Relaxed point defects in In4Te3 (Pnnm)

Each is one defect in a periodic cell, named by the atoms that it adds and removes. Nearby atoms may have rearranged, and its site needn't be the most stable one. Unless it was free, the lattice is the bulk crystal's, which may come from another functional.

One interstitial In atom (In49Te36, charge -3), relaxed in r2SCAN+rVV10:
85
Lattice="-12.8379 0 0 0 0 -13.3631 0 -15.7131 0" pbc="T T T"
Te -8.216 -14.444 -13.347
In -11.343 -9.093 -13.31
Te -4.535 -6.518 -13.336
In -7.681 -6.922 -12.717
In -5.059 -14.5 -11.236
Te -11.062 -11.533 -11.162
In -6.232 -10.676 -11.2
Te -11.068 -6.375 -11.19
In -4.3 -3.061 -11.247
In -7.744 -1.182 -11.154
Te -1.863 -14.451 -11.145
In -8.365 -12.528 -11.132
Te -1.805 -9.286 -11.148
In -4.58 -8.405 -11.143
Te -1.702 -4.254 -11.141
Te -10.948 -1.301 -11.145
In -6.506 -4.756 -10.898
In -8.351 -6.735 -9.78
Te -4.617 -12.126 -8.978
In -1.332 -6.686 -8.96
In -11.014 -15.21 -8.903
Te -8.23 -14.402 -8.905
In -12.541 -12.858 -8.939
In -1.962 -11.157 -8.896
In -11.366 -9.119 -8.919
Te -4.537 -6.598 -8.917
In -10.846 -4.514 -8.915
In -0.312 -2.878 -8.883
Te -4.572 -1.295 -8.897
In -1.801 -0.508 -8.9
Te -8.241 -9.528 -8.793
Te -8.203 -3.375 -8.764
In -6.103 -10.801 -6.756
In -5.062 -14.524 -6.735
Te -1.853 -14.428 -6.675
In -8.32 -12.535 -6.652
Te -11.019 -11.522 -6.69
Te -1.774 -9.244 -6.697
In -4.585 -8.432 -6.674
In -8.215 -7.45 -6.69
Te -11.005 -6.484 -6.74
Te -1.814 -4.268 -6.691
In -4.496 -3.231 -6.711
Te -10.991 -1.27 -6.663
In -6.737 -5 -6.634
In -7.807 -1.076 -6.582
In -12.54 -12.872 -4.501
Te -4.554 -12.146 -4.523
In -1.916 -11.126 -4.459
Te -8.293 -9.293 -4.47
In -11.458 -9.075 -4.464
In -1.373 -6.67 -4.457
Te -4.544 -6.566 -4.483
In -10.899 -4.611 -4.504
Te -8.252 -3.558 -4.498
Te -4.634 -1.284 -4.526
In -1.84 -0.547 -4.477
In -10.99 -15.196 -4.425
Te -8.223 -14.387 -4.399
In -0.336 -2.923 -4.417
In -6.109 -10.76 -2.373
In -6.697 -5.05 -2.406
In -5.06 -14.452 -2.287
Te -1.847 -14.427 -2.264
Te -11.091 -11.478 -2.284
Te -10.998 -6.473 -2.258
In -4.489 -3.211 -2.282
Te -1.826 -9.253 -2.204
In -4.633 -8.362 -2.211
In -8.228 -7.525 -2.203
Te -1.785 -4.292 -2.205
Te -10.939 -1.324 -2.236
In -7.735 -1.24 -2.225
In -8.36 -12.431 -2.113
In -12.544 -12.866 -0.09
Te -8.349 -9.799 -0.128
In -10.807 -4.533 -0.059
Te -4.583 -1.205 -0.094
In -11.001 -15.217 -0.01
Te -4.654 -12.1 -0.033
In -1.979 -11.178 -0.008
In -1.1 -6.785 -0.015
Te -8.115 -3.646 -0.016
In -0.265 -2.886 -0.024
In -1.784 -0.516 -0.045

One interstitial In atom (In49Te36, charge +2, atomic moments summing to 0.6 μB), loosely relaxed in r2SCAN+rVV10:
85
Lattice="-12.8379 0 0 0 0 -13.3631 0 -15.7131 0" pbc="T T T"
In -11.488 -8.934 -13.36
In -1.369 -6.772 -13.355
In -5.688 -14.702 -13.345
Te -4.525 -6.626 -13.349
In -0.304 -2.992 -13.349
Te -1.896 -14.581 -11.155
Te -10.981 -1.24 -11.153
In -7.85 -1.177 -11.163
In -8.437 -12.267 -11.094
Te -11.11 -11.351 -11.114
In -6.138 -10.658 -11.109
Te -1.794 -9.286 -11.081
In -4.554 -8.375 -11.096
In -8.293 -7.319 -11.129
Te -11.035 -6.386 -11.115
In -6.748 -5.015 -11.112
Te -1.7 -4.404 -11.09
In -4.376 -3.533 -11.044
In -4.821 -14.594 -10.606
Te -8.203 -14.247 -8.966
In -10.971 -15.154 -8.923
In -12.498 -12.821 -8.9
Te -4.692 -12.144 -8.907
In -1.987 -11.252 -8.938
Te -8.343 -9.085 -8.882
In -11.518 -8.955 -8.88
In -10.794 -4.501 -8.915
Te -8.153 -3.505 -8.925
In -0.268 -2.928 -8.9
Te -4.603 -1.487 -8.94
In -1.807 -0.613 -8.862
In -1.364 -6.755 -8.843
Te -4.528 -6.633 -8.844
In -5.065 -14.598 -6.675
Te -1.9 -14.502 -6.669
In -8.448 -12.45 -6.696
Te -11.09 -11.414 -6.681
In -6.286 -10.662 -6.674
Te -1.825 -9.429 -6.681
In -4.543 -8.474 -6.675
In -8.315 -7.265 -6.685
Te -11.045 -6.333 -6.683
In -6.76 -4.955 -6.687
Te -1.744 -4.3 -6.68
In -4.42 -3.395 -6.68
Te -10.913 -1.206 -6.686
In -7.761 -1.109 -6.695
In -12.497 -12.82 -4.465
Te -8.356 -9.089 -4.5
In -11.552 -8.941 -4.485
In -1.37 -6.742 -4.517
Te -4.54 -6.623 -4.507
In -10.795 -4.503 -4.451
In -1.806 -0.613 -4.479
In -10.962 -15.147 -4.446
Te -8.196 -14.238 -4.424
Te -4.686 -12.151 -4.447
In -1.986 -11.25 -4.422
Te -8.153 -3.504 -4.445
In -0.266 -2.925 -4.442
Te -4.593 -1.501 -4.412
In -4.871 -14.607 -2.74
In -8.44 -12.254 -2.298
In -6.133 -10.66 -2.251
Te -1.807 -9.276 -2.285
In -4.566 -8.361 -2.251
In -6.761 -5.009 -2.278
Te -1.695 -4.411 -2.269
In -4.374 -3.556 -2.326
Te -1.92 -14.572 -2.197
Te -11.112 -11.335 -2.246
In -8.291 -7.326 -2.246
Te -11.033 -6.385 -2.249
Te -10.972 -1.237 -2.231
In -7.842 -1.166 -2.194
In -11.242 -15.202 -0.005
Te -8.499 -14.068 -0.022
In -12.515 -12.714 -0.007
Te -4.64 -11.86 -0.002
In -1.936 -11.053 -0.006
Te -8.337 -9.083 -0.006
In -10.803 -4.552 -0.001
Te -8.141 -3.602 -0.002
Te -4.565 -1.831 -0.004
In -1.92 -0.712 -0.006

One interstitial In atom (In49Te36, charge -2, atomic moments summing to 0.6 μB), relaxed in r2SCAN+rVV10:
85
Lattice="-12.8379 0 0 0 0 -13.3631 0 -15.7131 0" pbc="T T T"
In -1.137 -6.79 -13.354
In -11.361 -9.074 -13.317
Te -4.524 -6.591 -13.336
In -7.653 -6.797 -12.758
In -5.06 -14.54 -11.219
Te -1.877 -14.467 -11.153
Te -11.09 -11.505 -11.161
In -6.202 -10.687 -11.174
Te -11.074 -6.378 -11.185
In -4.279 -3.059 -11.223
Te -10.935 -1.275 -11.155
In -7.742 -1.136 -11.151
In -8.401 -12.452 -11.138
Te -1.781 -9.317 -11.14
In -4.546 -8.438 -11.13
Te -1.698 -4.262 -11.142
In -6.468 -4.753 -10.856
In -8.371 -6.716 -9.799
Te -4.63 -12.154 -8.974
In -1.331 -6.693 -8.963
In -10.999 -15.199 -8.912
Te -8.221 -14.359 -8.927
In -12.532 -12.856 -8.92
In -1.969 -11.182 -8.887
In -11.383 -9.106 -8.905
Te -4.547 -6.618 -8.918
In -10.865 -4.494 -8.931
In -0.326 -2.862 -8.884
Te -4.593 -1.299 -8.882
In -1.82 -0.498 -8.892
Te -8.239 -9.476 -8.79
Te -8.203 -3.383 -8.784
In -6.103 -10.805 -6.751
Te -10.994 -6.469 -6.754
In -5.063 -14.528 -6.712
Te -11.013 -11.507 -6.692
Te -1.778 -9.262 -6.7
In -4.579 -8.447 -6.678
In -8.213 -7.452 -6.66
In -6.741 -5.009 -6.657
Te -1.804 -4.284 -6.695
In -4.482 -3.271 -6.726
Te -10.99 -1.253 -6.666
Te -1.863 -14.45 -6.647
In -8.324 -12.525 -6.642
In -7.813 -1.064 -6.601
In -12.527 -12.856 -4.494
Te -4.56 -12.146 -4.504
In -1.917 -11.132 -4.453
Te -8.299 -9.31 -4.483
In -11.479 -9.069 -4.498
In -1.355 -6.691 -4.481
Te -4.527 -6.603 -4.474
In -10.893 -4.619 -4.503
Te -8.239 -3.573 -4.491
Te -4.636 -1.376 -4.5
In -1.853 -0.577 -4.459
In -10.991 -15.188 -4.424
Te -8.218 -14.379 -4.4
In -0.327 -2.932 -4.423
In -6.759 -5.041 -2.371
In -5.054 -14.499 -2.294
Te -1.855 -14.444 -2.264
Te -11.073 -11.446 -2.264
In -6.073 -10.786 -2.323
In -8.267 -7.526 -2.272
Te -11.015 -6.48 -2.251
In -4.473 -3.31 -2.283
In -8.366 -12.402 -2.188
Te -1.802 -9.261 -2.2
In -4.594 -8.4 -2.227
Te -1.78 -4.324 -2.206
Te -10.938 -1.31 -2.236
In -7.74 -1.189 -2.22
In -12.538 -12.863 -0.092
Te -8.337 -9.641 -0.128
In -10.812 -4.53 -0.054
Te -4.594 -1.294 -0.123
In -10.985 -15.2 -0.02
Te -8.219 -14.338 -0.005
Te -4.652 -12.128 -0.019
In -1.979 -11.192 -0.013
Te -8.131 -3.589 -0.005
In -0.268 -2.885 -0.033
In -1.8 -0.529 -0.046

One interstitial Te atom (In48Te37, charge +2), relaxed in r2SCAN+rVV10:
85
Lattice="-12.8379 0 0 0 0 -13.3631 0 -15.7131 0" pbc="T T T"
In -12.58 -12.695 -13.361
In -2.054 -11.105 -13.357
Te -4.51 -6.595 -13.353
In -10.785 -4.621 -13.356
In -0.25 -3.022 -13.358
In -11.133 -15.077 -13.315
Te -8.571 -13.761 -13.336
In -1.34 -6.768 -13.342
Te -8.16 -3.569 -13.339
Te -6.387 -0.02 -13.349
Te -1.906 -14.582 -11.162
In -6.074 -10.676 -11.184
In -6.775 -5.028 -11.152
Te -11.167 -11.293 -11.073
Te -1.813 -9.305 -11.097
In -4.552 -8.356 -11.113
In -8.292 -7.353 -11.122
Te -11.043 -6.43 -11.108
Te -1.699 -4.385 -11.094
Te -10.995 -1.19 -11.147
In -4.882 -14.467 -10.954
In -8.467 -12.097 -10.941
In -4.397 -3.569 -10.933
In -7.943 -1.262 -10.871
Te -8.192 -14.241 -8.987
Te -4.673 -1.447 -8.951
In -10.984 -15.112 -8.908
In -12.528 -12.792 -8.858
Te -4.693 -12.143 -8.921
In -2.014 -11.224 -8.917
Te -8.308 -9.096 -8.87
In -1.321 -6.735 -8.867
Te -4.507 -6.609 -8.863
In -10.853 -4.544 -8.895
Te -8.185 -3.64 -8.864
In -0.299 -2.916 -8.867
In -1.881 -0.62 -8.875
In -11.474 -8.959 -8.829
In -5.045 -14.545 -6.651
Te -1.898 -14.517 -6.665
In -8.379 -12.445 -6.695
Te -11.038 -11.425 -6.674
In -6.19 -10.679 -6.676
Te -1.802 -9.36 -6.707
In -4.542 -8.439 -6.684
In -8.297 -7.272 -6.665
In -6.651 -5.031 -6.683
Te -1.803 -4.294 -6.671
In -4.462 -3.265 -6.651
Te -10.945 -1.195 -6.686
In -7.798 -1.166 -6.708
Te -11.037 -6.352 -6.641
In -10.96 -15.105 -4.463
In -12.532 -12.802 -4.472
Te -4.652 -12.074 -4.498
In -1.982 -11.174 -4.455
Te -8.331 -9.104 -4.488
In -11.516 -8.984 -4.488
In -1.367 -6.76 -4.516
Te -4.533 -6.617 -4.479
In -0.319 -2.921 -4.492
Te -8.17 -14.27 -4.399
In -10.831 -4.484 -4.431
Te -8.151 -3.569 -4.435
Te -4.644 -1.466 -4.364
In -1.854 -0.595 -4.439
In -4.904 -14.437 -2.472
In -8.438 -12.17 -2.391
In -4.376 -3.624 -2.426
In -7.931 -1.237 -2.405
Te -11.132 -11.332 -2.254
Te -11.031 -6.413 -2.257
Te -1.676 -4.423 -2.279
Te -1.853 -14.523 -2.195
In -6.073 -10.685 -2.224
Te -1.798 -9.289 -2.241
In -4.547 -8.365 -2.229
In -8.29 -7.355 -2.238
In -6.777 -5.028 -2.175
Te -10.916 -1.143 -2.177
Te -4.686 -12.139 -0.01
Te -8.333 -9.12 -0.001
In -11.503 -8.948 -0.005
Te -4.24 -1.986 -0.005
In -1.693 -0.639 -0.033

One interstitial Te atom (In48Te37, charge +4), relaxed in r2SCAN+rVV10:
85
Lattice="-12.8379 0 0 0 0 -13.3631 0 -15.7131 0" pbc="T T T"
In -12.611 -13.038 -13.342
Te -8.247 -8.992 -13.326
Te -4.647 -6.804 -13.321
In -0.148 -2.714 -13.344
In -1.919 -6.129 -13.2
Te -0.117 -7.924 -11.7
Te -2.234 -9.897 -11.305
In -8.514 -12.525 -11.173
Te -11.174 -11.521 -11.173
Te -10.718 -5.96 -11.184
In -6.671 -4.856 -11.175
In -7.751 -1.091 -11.164
In -5.073 -14.687 -11.118
Te -1.908 -14.512 -11.13
In -6.233 -10.924 -11.067
Te -1.673 -4.146 -11.12
In -4.381 -3.256 -11.149
Te -10.91 -1.278 -11.131
In -4.781 -8.556 -11.047
In -8.126 -7.225 -11.049
Te -8.346 -9.111 -8.958
Te -4.507 -6.67 -8.958
In -10.984 -15.185 -8.923
Te -8.261 -14.267 -8.879
Te -4.728 -12.282 -8.866
In -11.447 -9.03 -8.874
In -1.45 -6.646 -8.909
Te -8.08 -3.491 -8.884
In -1.863 -0.593 -8.931
In -12.625 -12.93 -8.807
In -2.072 -11.325 -8.769
Te -4.579 -1.522 -8.847
In -10.739 -4.403 -8.746
In -0.148 -2.762 -8.583
In -8.467 -12.29 -6.724
Te -11.141 -11.347 -6.716
In -6.117 -10.756 -6.677
Te -1.806 -9.276 -6.749
In -4.582 -8.429 -6.687
In -8.245 -7.345 -6.692
Te -11.016 -6.47 -6.722
In -6.716 -5.017 -6.706
Te -1.667 -4.441 -6.668
In -4.351 -3.505 -6.705
In -7.705 -1.127 -6.655
In -5.1 -14.612 -6.585
Te -1.901 -14.566 -6.626
Te -10.938 -1.204 -6.615
In -12.792 -12.921 -4.69
Te -8.266 -14.115 -4.475
Te -4.677 -12.146 -4.472
In -2.047 -11.075 -4.482
Te -8.318 -9.119 -4.455
In -11.47 -9.007 -4.47
Te -8.162 -3.613 -4.495
In -0.015 -2.841 -4.549
Te -4.558 -1.672 -4.458
In -1.866 -0.739 -4.46
In -10.975 -15.026 -4.423
In -1.333 -6.814 -4.405
Te -4.499 -6.664 -4.439
In -10.777 -4.724 -4.426
In -7.692 -1.099 -2.356
In -5.054 -14.65 -2.326
Te -1.876 -14.55 -2.333
In -6.152 -10.809 -2.258
In -4.548 -8.538 -2.305
In -8.248 -7.256 -2.299
In -6.693 -4.95 -2.312
Te -10.894 -1.231 -2.331
In -8.506 -12.309 -2.211
Te -11.22 -11.385 -2.167
Te -1.802 -9.388 -2.155
In -4.328 -3.463 -2.19
Te -11.024 -6.459 -2.119
Te -1.63 -4.441 -2.129
In -2.16 -11.62 -0.328
In -10.695 -4.31 -0.195
Te -8.244 -14.291 -0.075
Te -8.033 -3.447 -0.073
Te -4.583 -1.479 -0.058
In -10.95 -15.256 -0.035
Te -4.846 -12.353 -0.049
In -11.04 -9.487 -0.01
In -1.869 -0.534 -0.046

One interstitial Te atom (In48Te37, charge -2), relaxed in r2SCAN+rVV10:
85
Lattice="-12.8379 0 0 0 0 -13.3631 0 -15.7131 0" pbc="T T T"
In -1.517 -6.774 -13.039
Te -1.036 -10.169 -11.258
In -5.467 -8.076 -11.25
In -5.018 -14.548 -11.154
Te -1.804 -14.475 -11.161
In -8.18 -12.735 -11.209
Te -10.837 -11.666 -11.172
In -8.295 -7.341 -11.172
Te -10.86 -1.368 -11.179
In -7.667 -1.198 -11.206
In -6.089 -10.821 -11.09
Te -11.037 -6.356 -11.149
In -6.84 -4.856 -11.134
Te -1.804 -4.168 -11.119
In -4.515 -3.185 -11.136
Te -2.721 -8.151 -10.474
In -10.848 -15.357 -8.915
Te -8.088 -14.496 -8.86
In -12.271 -12.987 -8.888
Te -4.533 -12.198 -8.918
Te -8.365 -9.198 -8.925
In -11.43 -9.084 -8.913
In -10.875 -4.512 -8.877
Te -8.231 -3.483 -8.866
Te -4.589 -1.278 -8.871
In -1.808 -0.499 -8.896
In -1.809 -11.512 -8.774
Te -4.756 -6.256 -8.843
In -0.348 -2.874 -8.825
In -0.881 -6.526 -8.728
In -4.588 -8.307 -6.851
In -8.237 -12.469 -6.753
Te -1.813 -9.32 -6.82
In -6.723 -4.965 -6.772
In -5.028 -14.517 -6.672
Te -10.916 -11.455 -6.715
In -5.993 -10.743 -6.732
In -8.181 -7.357 -6.727
Te -10.96 -6.458 -6.685
Te -1.882 -4.233 -6.652
Te -1.827 -14.47 -6.636
In -4.559 -3.154 -6.62
Te -10.955 -1.317 -6.627
In -7.779 -1.253 -6.587
In -10.983 -15.135 -4.483
Te -8.189 -14.326 -4.519
In -12.479 -12.771 -4.5
Te -4.551 -12.048 -4.46
In -1.894 -11.05 -4.495
Te -8.286 -9.136 -4.49
In -11.424 -9.024 -4.49
Te -4.494 -6.661 -4.495
In -1.371 -6.743 -4.492
In -10.91 -4.585 -4.454
Te -8.242 -3.685 -4.482
In -1.786 -0.597 -4.461
In -0.401 -3.008 -4.401
Te -4.602 -1.265 -4.417
In -4.987 -14.497 -2.257
Te -1.782 -14.462 -2.286
In -8.28 -12.458 -2.299
Te -10.956 -11.453 -2.251
In -8.275 -7.334 -2.263
In -4.529 -3.213 -2.27
Te -10.923 -1.315 -2.345
In -7.754 -1.275 -2.343
In -6.057 -10.715 -2.189
Te -1.751 -9.297 -2.18
In -4.538 -8.364 -2.209
Te -11.062 -6.464 -2.222
In -6.698 -5.02 -2.202
Te -1.891 -4.348 -2.23
In -1.906 -11.521 -0.302
Te -8.124 -14.494 -0.177
Te -4.637 -6.397 -0.157
In -10.884 -15.34 -0.068
In -12.34 -12.979 -0.107
Te -8.314 -9.186 -0.085
In -10.914 -4.517 -0.065
Te -8.242 -3.557 -0.095
Te -4.588 -1.305 -0.057
Te -4.622 -12.161 -0.02
In -11.425 -9.07 -0.027
In -0.415 -2.951 -0.045
In -1.792 -0.527 -0.049

One interstitial Te atom (In48Te37, charge -4), loosely relaxed in r2SCAN+rVV10:
85
Lattice="-12.8379 0 0 0 0 -13.3631 0 -15.7131 0" pbc="T T T"
Te -4.522 -12.019 -13.282
In -0.359 -2.889 -13.315
Te -4.575 -1.201 -13.331
In -1.753 -0.448 -13.336
In -1.466 -6.591 -13.249
Te -0.207 -10.102 -11.473
In -8.009 -12.952 -11.268
In -5.308 -8.099 -11.15
In -8.251 -7.412 -11.186
Te -11.011 -6.502 -11.247
In -6.78 -4.908 -11.219
In -5.005 -14.432 -11.097
Te -1.818 -14.315 -11.122
Te -10.766 -12.076 -11.124
Te -1.844 -4.161 -11.099
In -4.54 -3.124 -11.093
Te -10.89 -1.481 -11.128
In -7.719 -1.285 -11.123
In -6.231 -10.766 -11.036
Te -2.432 -8.525 -10.851
Te -8.478 -9.269 -8.967
In -10.958 -4.682 -8.958
In -11.124 -15.293 -8.93
Te -4.612 -12.072 -8.884
In -1.943 -10.867 -8.893
Te -8.254 -3.676 -8.918
Te -4.526 -1.208 -8.873
In -1.705 -0.426 -8.887
Te -8.254 -14.557 -8.822
In -12.689 -12.911 -8.783
In -1.229 -6.544 -8.815
Te -4.578 -6.382 -8.828
In -0.295 -2.865 -8.781
In -11.594 -8.951 -8.719
In -8.341 -12.497 -6.766
In -6.638 -5.07 -6.847
In -5.15 -14.453 -6.695
Te -1.925 -14.315 -6.666
Te -11.016 -11.444 -6.682
In -6.109 -10.734 -6.689
In -4.674 -8.292 -6.677
In -8.222 -7.416 -6.746
Te -10.945 -1.447 -6.698
In -7.793 -1.35 -6.702
Te -11.01 -6.48 -6.642
Te -1.907 -4.204 -6.634
In -4.59 -3.094 -6.606
Te -1.848 -9.014 -6.541
Te -8.235 -14.417 -4.561
In -11.047 -15.263 -4.527
In -12.514 -12.836 -4.485
In -1.894 -11.036 -4.451
In -10.853 -4.46 -4.504
Te -8.122 -3.741 -4.542
In -0.356 -2.895 -4.506
In -1.791 -0.492 -4.517
Te -4.581 -12.01 -4.437
Te -8.295 -9.168 -4.449
In -11.416 -9.077 -4.422
Te -4.554 -6.537 -4.388
Te -4.604 -1.161 -4.416
In -1.362 -6.628 -4.335
Te -10.895 -1.481 -2.391
In -7.717 -1.358 -2.407
Te -1.8 -14.423 -2.272
In -8.224 -12.621 -2.283
Te -11.027 -6.356 -2.327
In -4.981 -14.412 -2.196
Te -10.923 -11.599 -2.234
In -4.562 -8.374 -2.177
In -8.256 -7.342 -2.222
In -6.61 -5.05 -2.224
Te -1.861 -4.147 -2.212
In -4.543 -3.082 -2.217
In -6.099 -10.73 -2.112
Te -1.739 -9.252 -2.132
In -11.415 -8.891 -0.45
In -1.738 -11.556 -0.308
Te -8.126 -14.704 -0.211
In -10.906 -15.559 -0.086
In -12.246 -13.143 -0.069
Te -8.304 -9.278 -0.063
Te -4.623 -6.412 -0.081
In -10.916 -4.545 -0.057
Te -8.232 -3.585 -0.088

One interstitial Te atom (In48Te37, charge +3, atomic moments summing to 0.6 μB), relaxed in r2SCAN+rVV10:
85
Lattice="-12.8379 0 0 0 0 -13.3631 0 -15.7131 0" pbc="T T T"
Te -8.578 -13.741 -13.352
In -12.585 -12.654 -13.354
Te -4.695 -12.107 -13.361
In -2.06 -11.075 -13.358
Te -8.33 -9.113 -13.362
In -11.494 -8.925 -13.357
In -1.349 -6.788 -13.354
Te -4.512 -6.602 -13.351
In -10.774 -4.644 -13.354
In -0.248 -3.063 -13.36
Te -4.247 -1.986 -13.358
Te -6.405 -0.006 -13.35
In -11.146 -15.039 -13.334
Te -8.142 -3.606 -13.35
Te -1.869 -14.576 -11.185
Te -10.997 -1.173 -11.178
Te -11.17 -11.281 -11.059
In -6.107 -10.657 -11.145
Te -1.817 -9.303 -11.082
In -4.551 -8.355 -11.102
In -8.286 -7.353 -11.115
Te -11.024 -6.415 -11.081
In -6.735 -5.052 -11.136
Te -1.69 -4.42 -11.083
In -4.811 -14.433 -11.023
In -8.019 -1.301 -10.991
In -8.482 -12.113 -10.931
In -4.374 -3.571 -10.923
Te -8.207 -14.29 -9.01
Te -4.655 -1.413 -8.977
In -10.999 -15.122 -8.9
In -12.534 -12.799 -8.858
Te -4.721 -12.202 -8.941
In -2.038 -11.264 -8.935
In -10.819 -4.473 -8.912
Te -8.142 -3.548 -8.906
In -0.314 -2.919 -8.877
In -1.863 -0.603 -8.881
Te -8.292 -9.077 -8.843
In -11.461 -8.956 -8.807
In -1.324 -6.761 -8.836
Te -4.515 -6.634 -8.829
In -5.051 -14.585 -6.657
Te -1.9 -14.51 -6.669
In -8.404 -12.521 -6.694
Te -11.045 -11.446 -6.674
In -6.245 -10.719 -6.673
Te -1.821 -9.435 -6.694
In -4.542 -8.502 -6.678
In -8.294 -7.215 -6.67
Te -11.017 -6.285 -6.656
In -6.596 -4.994 -6.675
Te -1.797 -4.271 -6.674
In -4.438 -3.191 -6.658
Te -10.942 -1.203 -6.68
In -7.793 -1.131 -6.694
In -10.976 -15.113 -4.465
In -12.525 -12.798 -4.467
Te -8.321 -9.083 -4.519
In -11.513 -8.954 -4.514
In -1.38 -6.76 -4.542
Te -4.549 -6.64 -4.505
In -0.306 -2.917 -4.49
Te -8.185 -14.3 -4.376
Te -4.697 -12.17 -4.447
In -2.02 -11.244 -4.438
In -10.804 -4.454 -4.418
Te -8.123 -3.514 -4.411
In -1.841 -0.592 -4.45
Te -4.633 -1.424 -4.341
In -4.82 -14.413 -2.357
In -8.465 -12.153 -2.418
In -4.359 -3.605 -2.424
Te -11.146 -11.296 -2.266
Te -1.814 -9.303 -2.27
Te -11.022 -6.412 -2.27
Te -1.67 -4.435 -2.292
In -8.01 -1.264 -2.338
Te -1.841 -14.541 -2.172
In -6.107 -10.664 -2.223
In -4.552 -8.364 -2.232
In -8.287 -7.358 -2.247
In -6.738 -5.053 -2.207
Te -10.96 -1.144 -2.165
In -1.685 -0.679 -0.021

One interstitial Te atom (In48Te37, charge +1, atomic moments summing to 0.6 μB), relaxed in r2SCAN+rVV10:
85
Lattice="-12.8379 0 0 0 0 -13.3631 0 -15.7131 0" pbc="T T T"
In -2.051 -11.109 -13.356
Te -4.507 -6.593 -13.352
In -10.786 -4.613 -13.358
In -0.241 -2.998 -13.351
Te -4.237 -1.975 -13.362
Te -6.385 -0.023 -13.354
In -11.133 -15.096 -13.343
Te -8.57 -13.776 -13.344
In -1.336 -6.761 -13.344
Te -8.158 -3.576 -13.345
In -6.064 -10.686 -11.172
In -6.778 -5.025 -11.154
Te -10.997 -1.182 -11.151
Te -1.88 -14.554 -11.149
Te -11.161 -11.312 -11.088
Te -1.804 -9.3 -11.104
In -4.551 -8.359 -11.114
In -8.286 -7.355 -11.118
Te -11.041 -6.432 -11.114
Te -1.693 -4.387 -11.093
In -4.917 -14.455 -10.91
In -8.457 -12.115 -10.95
In -4.395 -3.573 -10.94
In -7.916 -1.258 -10.868
Te -8.204 -14.227 -8.962
In -10.981 -15.108 -8.908
In -12.534 -12.794 -8.87
Te -4.68 -12.068 -8.874
In -2 -11.193 -8.899
Te -8.315 -9.109 -8.877
In -11.481 -8.97 -8.85
In -1.32 -6.738 -8.869
Te -4.488 -6.61 -8.871
In -10.855 -4.554 -8.893
Te -8.185 -3.666 -8.854
In -0.295 -2.911 -8.868
Te -4.658 -1.477 -8.933
In -1.878 -0.613 -8.891
In -5.043 -14.523 -6.66
Te -1.895 -14.521 -6.666
In -8.393 -12.411 -6.69
Te -11.058 -11.41 -6.673
In -6.192 -10.66 -6.677
Te -1.792 -9.326 -6.692
In -4.546 -8.423 -6.676
In -8.291 -7.289 -6.67
Te -11.044 -6.387 -6.655
In -6.648 -5.05 -6.679
Te -1.784 -4.306 -6.672
In -4.449 -3.298 -6.655
Te -10.946 -1.194 -6.685
In -7.799 -1.187 -6.698
In -10.965 -15.108 -4.455
In -12.54 -12.806 -4.471
Te -4.651 -12.047 -4.506
In -1.98 -11.161 -4.455
Te -8.349 -9.104 -4.477
In -11.517 -8.98 -4.483
In -1.36 -6.749 -4.496
Te -4.525 -6.602 -4.471
Te -8.163 -3.639 -4.48
In -0.311 -2.92 -4.477
Te -8.187 -14.237 -4.417
In -10.842 -4.517 -4.449
Te -4.639 -1.484 -4.385
In -1.861 -0.603 -4.44
In -4.93 -14.443 -2.48
In -7.907 -1.243 -2.451
In -8.439 -12.164 -2.384
In -4.383 -3.611 -2.415
Te -11.137 -11.331 -2.254
Te -1.677 -4.407 -2.263
Te -1.853 -14.532 -2.195
In -6.066 -10.69 -2.215
Te -1.8 -9.283 -2.235
In -4.554 -8.361 -2.231
In -8.291 -7.354 -2.236
Te -11.038 -6.416 -2.249
In -6.785 -5.023 -2.186
Te -10.956 -1.169 -2.199
In -12.588 -12.719 -0.004
Te -4.684 -12.133 -0.008
Te -8.335 -9.121 0
In -11.506 -8.957 -0.001
In -1.692 -0.62 -0.009
